Relaxed structures from a DFT study of CH3NC(CH2)NCH3 adsorbed on Si-terminated NiSi2(111)

They can include metastable forms and reference structures, such as a clean host or a free molecule. Learned potentials proposed many of the starting structures, and made any amorphous part.

A slab (C4H8N2Ni36Si72), relaxed in rev-vdW-DF2 with the first 54 atoms held:
122
Lattice="11.5344 0 0 -5.7672 9.9891 0 0 0 27.5" pbc="T T F"
Si 0 2.22 6
Si 3.845 2.22 6
Si 7.69 2.22 6
Si -1.922 5.55 6
Si 1.922 5.55 6
Si 5.767 5.55 6
Si -3.845 8.879 6
Si 0 8.879 6
Si 3.845 8.879 6
Ni 1.922 1.11 6.785
Ni 5.767 1.11 6.785
Ni 9.612 1.11 6.785
Ni 0 4.44 6.785
Ni 3.845 4.44 6.785
Ni 7.69 4.44 6.785
Ni -1.922 7.769 6.785
Ni 1.922 7.769 6.785
Ni 5.767 7.769 6.785
Si 0 0 7.57
Si 3.845 0 7.57
Si 7.69 0 7.57
Si -1.922 3.33 7.57
Si 1.922 3.33 7.57
Si 5.767 3.33 7.57
Si -3.845 6.659 7.57
Si 0 6.659 7.57
Si 3.845 6.659 7.57
Si 1.922 1.11 9.139
Si 5.767 1.11 9.139
Si 9.612 1.11 9.139
Si 0 4.44 9.139
Si 3.845 4.44 9.139
Si 7.69 4.44 9.139
Si -1.922 7.769 9.139
Si 1.922 7.769 9.139
Si 5.767 7.769 9.139
Ni 0 0 9.924
Ni 3.845 0 9.924
Ni 7.69 0 9.924
Ni -1.922 3.33 9.924
Ni 1.922 3.33 9.924
Ni 5.767 3.33 9.924
Ni -3.845 6.659 9.924
Ni 0 6.659 9.924
Ni 3.845 6.659 9.924
Si 0 2.22 10.709
Si 3.845 2.22 10.709
Si 7.69 2.22 10.709
Si -1.922 5.55 10.709
Si 1.922 5.55 10.709
Si 5.767 5.55 10.709
Si -3.845 8.879 10.709
Si 0 8.879 10.709
Si 3.845 8.879 10.709
Si -1.889 3.311 12.275
Si 1.953 3.307 12.273
Si 5.795 3.311 12.275
Si -3.814 6.642 12.276
Si 0.032 6.64 12.281
Si 3.874 6.639 12.281
Si -5.734 9.971 12.268
Si -1.893 9.971 12.272
Si 1.951 9.971 12.282
Ni 7.723 2.203 13.05
Ni 0.037 2.193 13.059
Ni 3.875 2.196 13.066
Ni -1.888 5.529 13.057
Ni 1.953 5.517 13.065
Ni 5.8 5.531 13.052
Ni -3.814 8.864 13.061
Ni 0.024 8.862 13.064
Ni 3.888 8.865 13.054
Si 9.644 1.091 13.847
Si 0.032 4.412 13.846
Si 7.722 4.418 13.845
Si -1.893 7.747 13.845
Si 1.96 7.748 13.809
Si 5.802 7.745 13.847
Si 1.958 1.088 13.869
Si 5.807 1.092 13.854
Si 3.885 4.418 13.853
Si 0.058 2.185 15.444
Si 7.742 2.219 15.437
Si -1.89 5.505 15.447
Si 5.846 5.502 15.44
Si -3.794 8.852 15.446
Si 3.909 8.853 15.442
Si 3.9 2.189 15.454
Si 1.973 5.506 15.457
Si 0.039 8.851 15.457
Ni 9.657 1.087 16.139
Ni 0.046 4.401 16.142
Ni 3.914 4.414 16.15
Ni -1.881 7.732 16.14
Ni 1.973 7.74 16.074
Ni 5.822 7.724 16.142
Ni 1.977 1.078 16.183
Ni 5.835 1.087 16.151
Ni 7.745 4.408 16.161
Si -1.868 3.292 16.895
Si 1.977 3.313 16.91
Si 5.819 3.296 16.91
Si -3.797 6.634 16.899
Si 0.037 6.617 16.895
Si 3.878 6.639 16.9
Si -5.731 9.948 16.903
Si 1.981 9.937 16.901
Si -1.856 9.951 16.912
C 1.988 7.756 18.176
N 3.216 7.022 18.446
N 1.993 9.185 18.453
C 0.708 7.024 18.636
H 0.914 6.115 19.221
H 0.013 7.671 19.193
H 7.399 0.809 19.729
H 4.421 5.958 19.783
C 3.698 6.788 19.795
C 1.887 9.73 19.794
H 4.2 7.675 20.22
H 1.088 9.227 20.367
H 2.83 9.636 20.359
H 2.866 6.504 20.462

A slab (C4H8N2Ni36Si72), relaxed in rev-vdW-DF2 with the first 54 atoms held:
122
Lattice="11.5344 0 0 -5.7672 9.9891 0 0 0 27.5" pbc="T T F"
Si 0 2.22 6
Si 3.845 2.22 6
Si 7.69 2.22 6
Si -1.922 5.55 6
Si 1.922 5.55 6
Si 5.767 5.55 6
Si -3.845 8.879 6
Si 0 8.879 6
Si 3.845 8.879 6
Ni 1.922 1.11 6.785
Ni 5.767 1.11 6.785
Ni 9.612 1.11 6.785
Ni 0 4.44 6.785
Ni 3.845 4.44 6.785
Ni 7.69 4.44 6.785
Ni -1.922 7.769 6.785
Ni 1.922 7.769 6.785
Ni 5.767 7.769 6.785
Si 0 0 7.57
Si 3.845 0 7.57
Si 7.69 0 7.57
Si -1.922 3.33 7.57
Si 1.922 3.33 7.57
Si 5.767 3.33 7.57
Si -3.845 6.659 7.57
Si 0 6.659 7.57
Si 3.845 6.659 7.57
Si 1.922 1.11 9.139
Si 5.767 1.11 9.139
Si 9.612 1.11 9.139
Si 0 4.44 9.139
Si 3.845 4.44 9.139
Si 7.69 4.44 9.139
Si -1.922 7.769 9.139
Si 1.922 7.769 9.139
Si 5.767 7.769 9.139
Ni 0 0 9.924
Ni 3.845 0 9.924
Ni 7.69 0 9.924
Ni -1.922 3.33 9.924
Ni 1.922 3.33 9.924
Ni 5.767 3.33 9.924
Ni -3.845 6.659 9.924
Ni 0 6.659 9.924
Ni 3.845 6.659 9.924
Si 0 2.22 10.709
Si 3.845 2.22 10.709
Si 7.69 2.22 10.709
Si -1.922 5.55 10.709
Si 1.922 5.55 10.709
Si 5.767 5.55 10.709
Si -3.845 8.879 10.709
Si 0 8.879 10.709
Si 3.845 8.879 10.709
Si -1.893 3.308 12.281
Si 1.955 3.304 12.275
Si 5.804 3.311 12.28
Si 0.022 6.645 12.277
Si 3.883 6.644 12.275
Si -3.815 6.654 12.27
Si -5.72 9.964 12.274
Si -1.901 9.966 12.274
Si 1.954 9.975 12.281
Ni 3.875 2.192 13.049
Ni -1.905 5.538 13.044
Ni 5.811 5.543 13.049
Ni 0.018 8.863 13.049
Ni 3.897 8.863 13.046
Ni 0.043 2.187 13.052
Ni 7.723 2.2 13.071
Ni 1.954 5.528 13.051
Ni -3.806 8.854 13.124
Si 0.023 4.415 13.788
Si 3.891 4.418 13.797
Si 1.959 7.761 13.787
Si 1.962 1.095 13.898
Si 5.796 1.084 13.854
Si 9.657 1.087 13.853
Si 7.72 4.427 13.856
Si -1.873 7.739 13.911
Si 5.798 7.743 13.911
Si 3.904 2.172 15.442
Si -1.898 5.516 15.434
Si 1.976 5.519 15.435
Si 5.824 5.523 15.448
Si 0.053 8.848 15.449
Si 3.921 8.87 15.438
Si 0.055 2.181 15.451
Si 7.747 2.191 15.457
Si -3.786 8.836 15.518
Ni 0.022 4.404 16.047
Ni 1.994 7.763 16.039
Ni 3.912 4.398 16.055
Ni 1.981 1.095 16.223
Ni 5.823 1.073 16.162
Ni 9.675 1.086 16.165
Ni 7.734 4.41 16.166
Ni -1.83 7.711 16.246
Ni 5.796 7.722 16.25
Si -1.854 3.32 16.887
Si 5.796 3.303 16.867
Si 1.966 3.401 16.929
Si -3.787 6.615 16.93
Si 1.987 9.94 16.865
Si -5.721 9.966 16.92
Si -1.856 9.957 16.918
Si 0.14 6.534 16.954
Si 3.795 6.613 16.976
N 0.928 6.391 18.611
N 3.272 6.131 18.739
C 1.854 4.107 18.833
C 2.026 5.557 18.774
H 4.692 4.546 19.15
H 1.774 8.315 19.127
H 0.876 3.797 19.219
H -0.001 8.154 19.249
H 2.673 3.595 19.354
C 0.955 7.633 19.406
C 4.355 5.526 19.531
H 5.217 6.209 19.506
H 1.047 7.374 20.472
H 4.021 5.415 20.573

A slab (C4H8N2Ni36Si72), relaxed in rev-vdW-DF2 with the first 54 atoms held:
122
Lattice="11.5344 0 0 -5.7672 9.9891 0 0 0 27.5" pbc="T T F"
Si 0 2.22 6
Si 3.845 2.22 6
Si 7.69 2.22 6
Si -1.922 5.55 6
Si 1.922 5.55 6
Si 5.767 5.55 6
Si -3.845 8.879 6
Si 0 8.879 6
Si 3.845 8.879 6
Ni 1.922 1.11 6.785
Ni 5.767 1.11 6.785
Ni 9.612 1.11 6.785
Ni 0 4.44 6.785
Ni 3.845 4.44 6.785
Ni 7.69 4.44 6.785
Ni -1.922 7.769 6.785
Ni 1.922 7.769 6.785
Ni 5.767 7.769 6.785
Si 0 0 7.57
Si 3.845 0 7.57
Si 7.69 0 7.57
Si -1.922 3.33 7.57
Si 1.922 3.33 7.57
Si 5.767 3.33 7.57
Si -3.845 6.659 7.57
Si 0 6.659 7.57
Si 3.845 6.659 7.57
Si 1.922 1.11 9.139
Si 5.767 1.11 9.139
Si 9.612 1.11 9.139
Si 0 4.44 9.139
Si 3.845 4.44 9.139
Si 7.69 4.44 9.139
Si -1.922 7.769 9.139
Si 1.922 7.769 9.139
Si 5.767 7.769 9.139
Ni 0 0 9.924
Ni 3.845 0 9.924
Ni 7.69 0 9.924
Ni -1.922 3.33 9.924
Ni 1.922 3.33 9.924
Ni 5.767 3.33 9.924
Ni -3.845 6.659 9.924
Ni 0 6.659 9.924
Ni 3.845 6.659 9.924
Si 0 2.22 10.709
Si 3.845 2.22 10.709
Si 7.69 2.22 10.709
Si -1.922 5.55 10.709
Si 1.922 5.55 10.709
Si 5.767 5.55 10.709
Si -3.845 8.879 10.709
Si 0 8.879 10.709
Si 3.845 8.879 10.709
Si -1.889 3.311 12.275
Si 1.956 3.31 12.268
Si 5.798 3.311 12.276
Si -3.814 6.644 12.275
Si 0.031 6.643 12.283
Si 3.877 6.644 12.281
Si -5.732 9.974 12.272
Si -1.892 9.971 12.272
Si 1.954 9.971 12.281
Ni -1.89 5.529 13.05
Ni 0.043 2.202 13.06
Ni 3.875 2.198 13.06
Ni 7.725 2.201 13.056
Ni 1.957 5.519 13.054
Ni 5.8 5.53 13.052
Ni -3.811 8.864 13.066
Ni 0.027 8.867 13.066
Ni 3.889 8.869 13.063
Si 5.803 1.094 13.848
Si 9.654 1.097 13.844
Si 0.034 4.422 13.85
Si 3.884 4.418 13.844
Si 7.726 4.422 13.845
Si 1.961 7.747 13.808
Si 1.96 1.089 13.87
Si -1.888 7.744 13.853
Si 5.804 7.744 13.854
Si 0.064 2.191 15.445
Si 3.898 2.183 15.445
Si 7.746 2.214 15.446
Si -1.893 5.505 15.438
Si 1.98 5.506 15.442
Si 5.849 5.503 15.439
Si -3.794 8.847 15.455
Si 0.047 8.856 15.46
Si 3.911 8.861 15.455
Ni 5.825 1.087 16.145
Ni 9.673 1.095 16.137
Ni 0.046 4.418 16.145
Ni 3.916 4.406 16.136
Ni -1.872 7.723 16.15
Ni 1.982 7.74 16.072
Ni 1.979 1.078 16.183
Ni 7.746 4.408 16.161
Ni 5.819 7.721 16.152
Si -1.86 3.303 16.895
Si 1.978 3.318 16.904
Si 5.817 3.299 16.899
Si -3.79 6.632 16.908
Si 0.076 6.645 16.9
Si 3.877 6.624 16.898
Si -1.855 9.95 16.911
Si -5.725 9.95 16.915
Si 1.982 9.978 16.895
C 1.999 7.719 18.176
N 0.737 7.045 18.444
N 3.209 6.957 18.461
C 2.025 9.192 18.635
H 1.152 9.466 19.246
H 2.947 9.47 19.168
H 4.671 6.234 19.758
H -0.68 6.314 19.793
C 0.378 6.618 19.783
C 3.868 6.987 19.757
H 4.329 7.969 19.979
H 0.985 5.759 20.122
H 0.503 7.445 20.504
H 3.168 6.74 20.569

A slab (C4H8N2Ni36Si72), relaxed in rev-vdW-DF2 with the first 54 atoms held:
122
Lattice="11.5344 0 0 -5.7672 9.9891 0 0 0 27.5" pbc="T T F"
Si 0 2.22 6
Si 3.845 2.22 6
Si 7.69 2.22 6
Si -1.922 5.55 6
Si 1.922 5.55 6
Si 5.767 5.55 6
Si -3.845 8.879 6
Si 0 8.879 6
Si 3.845 8.879 6
Ni 1.922 1.11 6.785
Ni 5.767 1.11 6.785
Ni 9.612 1.11 6.785
Ni 0 4.44 6.785
Ni 3.845 4.44 6.785
Ni 7.69 4.44 6.785
Ni -1.922 7.769 6.785
Ni 1.922 7.769 6.785
Ni 5.767 7.769 6.785
Si 0 0 7.57
Si 3.845 0 7.57
Si 7.69 0 7.57
Si -1.922 3.33 7.57
Si 1.922 3.33 7.57
Si 5.767 3.33 7.57
Si -3.845 6.659 7.57
Si 0 6.659 7.57
Si 3.845 6.659 7.57
Si 1.922 1.11 9.139
Si 5.767 1.11 9.139
Si 9.612 1.11 9.139
Si 0 4.44 9.139
Si 3.845 4.44 9.139
Si 7.69 4.44 9.139
Si -1.922 7.769 9.139
Si 1.922 7.769 9.139
Si 5.767 7.769 9.139
Ni 0 0 9.924
Ni 3.845 0 9.924
Ni 7.69 0 9.924
Ni -1.922 3.33 9.924
Ni 1.922 3.33 9.924
Ni 5.767 3.33 9.924
Ni -3.845 6.659 9.924
Ni 0 6.659 9.924
Ni 3.845 6.659 9.924
Si 0 2.22 10.709
Si 3.845 2.22 10.709
Si 7.69 2.22 10.709
Si -1.922 5.55 10.709
Si 1.922 5.55 10.709
Si 5.767 5.55 10.709
Si -3.845 8.879 10.709
Si 0 8.879 10.709
Si 3.845 8.879 10.709
Si -1.875 3.305 12.274
Si 1.944 3.307 12.274
Si 5.799 3.315 12.281
Si -3.816 6.638 12.281
Si 0.032 6.634 12.275
Si 3.881 6.64 12.28
Si -5.738 9.984 12.27
Si -1.9 9.975 12.277
Si 1.961 9.973 12.275
Ni 3.863 2.203 13.049
Ni 7.742 2.204 13.046
Ni 1.953 5.522 13.049
Ni -3.827 8.868 13.044
Ni 3.889 8.873 13.049
Ni 0.039 2.195 13.124
Ni -1.879 5.517 13.052
Ni 5.801 5.53 13.071
Ni 0.032 8.858 13.051
Si 5.804 1.102 13.788
Si -1.899 7.745 13.788
Si 1.969 7.748 13.797
Si 1.972 1.079 13.911
Si 9.643 1.083 13.911
Si 0.04 4.426 13.898
Si 3.874 4.414 13.854
Si 7.735 4.417 13.853
Si 5.798 7.756 13.856
Si 3.898 2.189 15.449
Si 7.766 2.21 15.438
Si 1.982 5.502 15.442
Si -3.82 8.846 15.434
Si 0.054 8.849 15.435
Si 3.902 8.853 15.448
Si 0.059 2.178 15.518
Si -1.867 5.512 15.451
Si 5.825 5.521 15.457
Ni 5.839 1.104 16.039
Ni -1.899 7.734 16.047
Ni 1.99 7.728 16.055
Ni 2.015 1.052 16.246
Ni 0.059 4.425 16.223
Ni 3.901 4.402 16.162
Ni 7.753 4.416 16.165
Ni 5.812 7.74 16.166
Ni 9.642 1.063 16.25
Si -1.876 3.307 16.92
Si 1.989 3.298 16.917
Si 5.832 3.28 16.865
Si 3.874 6.633 16.867
Si -3.776 6.65 16.887
Si 0.044 6.731 16.93
Si -5.709 9.945 16.93
Si -1.782 9.864 16.954
Si 1.873 9.942 16.977
N -0.993 9.722 18.611
N 1.351 9.461 18.741
C -0.068 7.437 18.834
C 0.104 8.887 18.775
H 5.625 1.654 19.132
H 3.848 1.501 19.243
H -1.046 7.127 19.22
H 2.765 7.87 19.151
C 4.801 0.975 19.406
H 0.75 6.925 19.355
C 2.434 8.852 19.531
H 3.298 9.531 19.502
H 4.885 0.717 20.473
H 2.101 8.745 20.574
